Relaxed structures: P42/mnm TaO2(100) on P-3m1 SnSe2(0001)

6 cells of TaO2(100) on 7 of SnSe2(0001), with [01-3] along [5-4-10]; the film is strained by +2.6% and +2.5% in the plane and −3.7% along its normal. The learned potential PET-MAD placed the film on the substrate, for up to three pairs of terminations. DFT then relaxed up to 6 Å on each side of the interface, with the rest of the substrate held and the rest of the film rigid, and the same atoms of each slab alone.

The interface (60 O, 56 Se, 28 Sn and 30 Ta atoms), relaxed in r2SCAN+rVV10:
174
Lattice="-1.9172 9.9623 0 -7.669 -6.6416 0 0 0 50.4" pbc="T T F"
Se -7.662 -2.209 7.325
Se -3.827 -2.209 7.325
Se -5.744 1.112 7.325
Se -1.91 1.112 7.325
Se -7.661 4.433 7.325
Se -3.827 4.433 7.325
Se -1.91 7.754 7.325
Sn -5.744 -3.318 8.893
Sn -7.661 0.003 8.893
Sn -3.827 0.003 8.893
Sn -9.578 3.324 8.893
Sn -5.744 3.324 8.893
Sn -1.909 3.324 8.893
Sn -3.827 6.645 8.893
Se -7.664 -4.425 10.467
Se -5.747 -1.104 10.467
Se -1.912 -1.104 10.467
Se -7.664 2.217 10.467
Se -3.83 2.217 10.467
Se -5.747 5.537 10.467
Se -1.912 5.537 10.467
Se -7.669 -2.214 13.5
Se -3.834 -2.214 13.5
Se -5.752 1.107 13.5
Se -1.917 1.107 13.5
Se -7.669 4.428 13.5
Se -3.834 4.428 13.5
Se -1.917 7.749 13.5
Sn -5.752 -3.321 15.075
Sn -7.669 0 15.075
Sn -3.834 0 15.075
Sn 0 0 15.075
Sn -5.752 3.321 15.075
Sn -1.917 3.321 15.075
Sn -3.834 6.642 15.075
Se -7.669 -4.428 16.651
Se -5.752 -1.107 16.651
Se -1.917 -1.107 16.651
Se -7.669 2.214 16.651
Se -3.834 2.214 16.651
Se -5.752 5.535 16.651
Se -1.917 5.535 16.651
Se -7.669 -2.214 19.72
Se -3.834 -2.214 19.72
Se -5.752 1.107 19.72
Se -1.917 1.107 19.72
Se -7.669 4.428 19.72
Se -3.834 4.428 19.72
Se -1.917 7.749 19.72
Sn -5.752 -3.321 21.296
Sn -7.669 0 21.296
Sn -3.834 0 21.296
Sn 0 0 21.296
Sn -5.752 3.321 21.296
Sn -1.917 3.321 21.296
Sn -3.834 6.642 21.296
Se -7.669 -4.428 22.871
Se -5.752 -1.107 22.871
Se -1.917 -1.107 22.871
Se -7.669 2.214 22.871
Se -3.834 2.214 22.871
Se -5.752 5.535 22.871
Se -1.917 5.535 22.871
Se -4.018 -2.292 25.489
Se -5.886 1.281 25.837
Se -3.601 4.194 25.89
Se -1.797 7.849 26.053
Se -7.85 4.635 26.416
Se -1.723 1.204 26.568
Sn -3.887 6.589 26.641
Se -7.655 -2.098 26.685
Sn -3.924 -0.036 26.741
Sn -5.616 3.526 27.587
Sn -5.575 -3.185 27.996
Sn -7.395 0.243 28.045
Sn -9.469 3.104 28.042
Sn -1.897 3.52 28.384
Se -4.934 6.078 28.903
Se -4.832 -0.865 28.974
Se -4.507 2 29.75
Se -7.145 -3.504 30.218
Se -1.771 5.91 30.294
Se -1.903 -0.221 30.731
Se -6.822 4.046 30.692
O -6.516 -0.533 31.541
O -4.433 -2.779 31.586
O -8.442 1.808 31.654
O -2.544 3.002 31.717
Ta -4.58 3.107 31.889
O -4.184 5.003 32.003
Ta -6.104 -2.23 32.244
Ta -8.227 -0.031 32.215
Ta -5.972 5.493 32.403
Ta -2.247 9.104 32.578
O -7.817 -5.528 32.653
Ta -2.136 1.505 32.651
O -4.059 1.587 33.259
O -5.862 -3.955 33.418
O -2.228 7.22 33.373
O -7.828 -1.725 33.459
O -5.89 3.689 33.499
O -5.008 -1.243 33.697
O -2.051 -0.467 33.679
O -6.943 0.998 33.755
O -4.98 6.72 33.905
O -8.678 3.043 34.122
O -2.758 4.51 34.125
O -1.202 2.415 34.205
Ta -7.071 -5.018 34.598
Ta -3.321 6.162 34.732
Ta -3.356 -1.429 34.812
Ta -5.142 0.559 34.756
Ta -6.878 2.64 34.836
Ta -1.056 4.221 35.149
O -7.255 4.546 35.741
O -7.049 -3.36 35.781
O -1.65 6.002 35.838
O -3.469 7.954 35.849
O -3.415 0.285 35.874
O -5.182 2.351 35.854
O -0.528 0.729 36.129
O -4.304 -2.558 36.212
O -6.185 -0.27 36.197
O -4.376 5.189 36.156
O -8.113 1.899 36.292
O -2.31 3.107 36.351
Ta -6.096 -2.146 37.182
Ta -8.013 0.068 37.182
Ta -2.261 1.175 37.182
Ta -4.179 3.389 37.182
Ta -6.096 5.602 37.182
Ta -2.261 8.923 37.182
O -5.914 -3.931 38.26
O -7.831 -1.717 38.26
O -2.079 -0.61 38.26
O -3.997 1.604 38.26
O -5.914 3.818 38.26
O -2.079 7.139 38.26
O -4.998 -1.198 38.571
O -6.915 1.016 38.571
O -1.163 2.123 38.571
O -8.832 3.23 38.571
O -3.081 4.337 38.571
O -4.998 6.551 38.571
Ta -7.037 -4.898 39.56
Ta -3.202 -1.577 39.56
Ta -5.119 0.637 39.56
Ta -7.037 2.85 39.56
Ta -1.285 3.957 39.56
Ta -3.202 6.171 39.56
O -7.197 -3.099 40.665
O -3.363 0.222 40.665
O -5.28 2.436 40.665
O -7.197 4.65 40.665
O -1.446 5.757 40.665
O -3.363 7.971 40.665
O -4.216 -2.464 41.104
O -6.133 -0.25 41.104
O -0.381 0.857 41.104
O -8.05 1.964 41.104
O -2.298 3.071 41.104
O -4.216 5.285 41.104
Ta -6.087 -2.145 41.884
Ta -8.005 0.068 41.884
Ta -2.253 1.175 41.884
Ta -4.17 3.389 41.884
Ta -6.087 5.603 41.884
Ta -2.253 8.924 41.884
O -5.396 -3.484 43.109
O -7.313 -1.27 43.109
O -1.561 -0.164 43.109
O -3.478 2.05 43.109
O -5.396 4.264 43.109
O -1.561 7.585 43.109

The strained slab of P42/mnm TaO2(100) alone (60 O and 30 Ta atoms), relaxed in r2SCAN+rVV10:
90
Lattice="-1.9172 9.9623 0 -7.669 -6.6416 0 0 0 25.6" pbc="T T F"
O -5.052 -3.237 6.783
O -1.312 0.186 6.782
O -2.849 2.566 7.039
O -4.836 4.864 7.041
O -6.629 -0.627 7.078
O -8.539 1.578 7.079
Ta -4.185 3.418 8.036
Ta -6.094 -2.28 8.074
Ta -2.431 8.983 8.075
Ta -7.926 0.178 8.159
Ta -2.247 1.085 8.261
Ta -6.217 5.67 8.263
O -8.003 -1.772 8.876
O -4.189 1.527 8.924
O -6.058 3.682 8.92
O -2.199 7.023 8.878
O -6.232 -4.048 8.962
O -2.284 -0.86 8.964
O -5.081 -1.229 9.332
O -8.914 3.197 9.332
O -3.155 4.31 9.315
O -1.197 2.15 9.421
O -5.011 6.556 9.423
O -6.909 1.058 9.463
Ta -1.407 4.056 10.443
Ta -3.154 6.076 10.445
Ta -7.022 -5.042 10.499
Ta -3.38 -1.504 10.501
Ta -5.078 0.527 10.468
Ta -7.176 2.948 10.466
O -7.234 -3.091 11.43
O -5.318 2.438 11.44
O -3.397 7.969 11.432
O -1.427 5.804 11.5
O -3.368 0.248 11.55
O -7.206 4.676 11.554
O -4.351 -2.616 11.793
O -6.297 -0.278 11.826
O -0.59 0.801 11.8
O -8.154 1.856 11.817
O -2.428 2.985 11.8
O -4.369 5.219 11.799
Ta -6.111 -2.121 12.848
Ta -8.028 0.093 12.848
Ta -2.276 1.199 12.848
Ta -4.194 3.413 12.848
Ta -6.111 5.627 12.848
Ta -2.276 8.948 12.848
O -5.929 -3.906 13.925
O -7.846 -1.692 13.925
O -2.095 -0.585 13.925
O -4.012 1.629 13.925
O -5.929 3.843 13.925
O -2.095 7.163 13.925
O -5.013 -1.173 14.237
O -6.93 1.041 14.237
O -1.179 2.148 14.237
O -8.848 3.254 14.237
O -3.096 4.361 14.237
O -5.013 6.575 14.237
Ta -7.052 -4.873 15.226
Ta -3.217 -1.553 15.226
Ta -5.134 0.661 15.226
Ta -7.052 2.875 15.226
Ta -1.3 3.982 15.226
Ta -3.217 6.196 15.226
O -7.213 -3.074 16.331
O -3.378 0.247 16.331
O -5.295 2.461 16.331
O -7.213 4.674 16.331
O -1.461 5.781 16.331
O -3.378 7.995 16.331
O -4.231 -2.439 16.769
O -6.148 -0.225 16.769
O -0.396 0.882 16.769
O -8.065 1.989 16.769
O -2.314 3.096 16.769
O -4.231 5.309 16.769
Ta -6.103 -2.121 17.549
Ta -8.02 0.093 17.549
Ta -2.268 1.2 17.549
Ta -4.185 3.414 17.549
Ta -6.103 5.628 17.549
Ta -2.268 8.949 17.549
O -5.411 -3.46 18.774
O -7.328 -1.246 18.774
O -1.576 -0.139 18.774
O -3.494 2.075 18.774
O -5.411 4.289 18.774
O -1.576 7.61 18.774
